Relaxed crystal structures

BaMg2O3 (C2/m), relaxed in r2SCAN:
{"group": "C2/m", "cell": {"a": 17.664, "b": 3.567, "c": 5.983, "beta": 89.19}, "sites": [["Ba", "4i", 0.0822, 0.5, 0.7397], ["Mg", "4i", 0.2249, 0.5, 0.1678], ["Mg", "4i", 0.0723, 0, 0.2479], ["O", "4i", 0.2754, 0, 0.1768], ["O", "4i", 0.1189, 0.5, 0.2603], ["O", "2a", 0, 0, 0], ["O", "2c", 0, 0, 0.5]]}

Na2Li2B2O5 (Cmcm), relaxed in r2SCAN:
{"group": "Cmcm", "cell": {"a": 3.275, "b": 9.978, "c": 13.365}, "sites": [["Na", "4a", 0, 0, 0], ["Na", "4c", 0, 0.1235, 0.25], ["Li", "8f", 0, 0.2899, 0.5688], ["B", "8f", 0, 0.4105, 0.1523], ["O", "4c", 0, 0.3552, 0.25], ["O", "8f", 0, 0.3179, 0.0764], ["O", "8f", 0, 0.4561, 0.6355]]}
